Relaxed structures: Ba2Sb3AsP2

In Ba2Sb3AsP2, every Ba atom was replaced by Ca or Sr. Each began in the structure of Ba2Sb3AsP2, and the atoms and the lattice relaxed within its symmetry.

Ca2Sb3AsP2 (P1), relaxed in PBEsol (VASP) (doubtful: the result may have an error that comes from the set-up or the analysis):
8
Lattice="5.8026 -3.8498 0.058 5.9912 4.1228 0.1211 -1.9242 -0.0127 4.3263" pbc="T T T"
P 6.978 0.234 0.361
Sb 4.129 -1.996 1.043
As 4.092 2.063 1.108
Ca 1.697 0.097 1.515
Ca 8.34 0.047 3.053
Sb 5.642 2.278 3.297
Sb 5.708 -1.866 3.409
P 2.892 0.184 4.235

Ca2Sb3AsP2 (P1), relaxed in r2SCAN (VASP) (doubtful: the result may have an error that comes from the set-up or the analysis):
8
Lattice="5.9337 -3.8673 0.0648 6.1728 4.212 0.132 -1.9684 -0.0219 4.3523" pbc="T T T"
P 7.141 0.281 0.313
Sb 4.263 -1.978 1.082
As 4.222 2.08 1.141
Ca 1.796 0.122 1.539
Ca 8.514 0.082 3.083
Sb 5.758 2.339 3.307
Sb 5.862 -1.832 3.418
P 2.997 0.197 4.313

Sr2Sb3AsP2 (P1), relaxed in PBEsol (VASP) (doubtful: the result may have an error that comes from the set-up or the analysis):
8
Lattice="5.8369 -4.0081 -0.0219 5.9364 4.1531 -0.0127 -2.0014 -0.0201 4.5967" pbc="T T T"
P 6.956 0.147 0.207
Sb 4.139 -2.008 1.051
As 4.127 2.027 1.091
Sr 1.507 0.052 1.543
Sr 8.391 -0.022 3.049
Sb 5.585 2.12 3.358
Sb 5.601 -1.954 3.503
P 2.781 0.138 4.447

Sr2Sb3AsP2 (P1), relaxed in r2SCAN (VASP) (doubtful: the result may have an error that comes from the set-up or the analysis):
8
Lattice="5.9879 -4.0363 0.0058 6.1339 4.2469 0.0341 -2.0313 -0.0206 4.6069" pbc="T T T"
P 7.138 0.188 0.194
Sb 4.289 -1.994 1.111
As 4.273 2.038 1.156
Sr 1.617 0.079 1.568
Sr 8.612 0.019 3.119
Sb 5.732 2.186 3.384
Sb 5.778 -1.915 3.519
P 2.922 0.16 4.535

Ca2Sb3AsP2 (P1), held on the lattice of Ba2Sb3AsP2, relaxed in HSE06 (VASP) (doubtful: the result may have an error that comes from the set-up or the analysis):
8
Lattice="6.1052 -4.1927 -0.0178 6.1542 4.2646 -0.029 -2.0876 -0.0189 4.7733" pbc="T T T"
P 7.249 0.139 0.016
Sb 4.28 -2.022 1.072
As 4.257 1.929 1.09
Ca 1.868 0.116 1.705
Sb 5.64 2.206 3.363
Sb 5.787 -2.023 3.523
Ca 8.644 -0.206 3.521
P 2.962 0.075 4.615

Ca2Sb3AsP2 (P1), held on the lattice of Ba2Sb3AsP2, relaxed in PBEsol (VASP) (doubtful: the result may have an error that comes from the set-up or the analysis):
8
Lattice="5.9616 -4.1583 -0.0493 5.9902 4.2014 -0.072 -2.0644 -0.0203 4.7609" pbc="T T T"
P 7.09 0.103 0.083
Sb 4.159 -2.088 1.037
As 4.141 1.972 1.051
Ca 1.745 0.088 1.632
Ca 8.38 -0.137 3.223
Sb 5.557 2.17 3.397
Sb 5.661 -2.078 3.559
P 2.817 0.062 4.578

Ca2Sb3AsP2 (P1), held on the lattice of Ba2Sb3AsP2, relaxed in r2SCAN (VASP) (doubtful: the result may have an error that comes from the set-up or the analysis):
8
Lattice="6.1325 -4.2096 -0.0108 6.1781 4.2765 -0.0216 -2.0906 -0.0178 4.8039" pbc="T T T"
P 7.274 0.137 0.012
Sb 4.295 -2.047 1.089
As 4.271 1.944 1.099
Ca 1.887 0.114 1.736
Sb 5.66 2.228 3.389
Sb 5.822 -2.042 3.55
Ca 8.697 -0.212 3.556
P 2.974 0.074 4.655
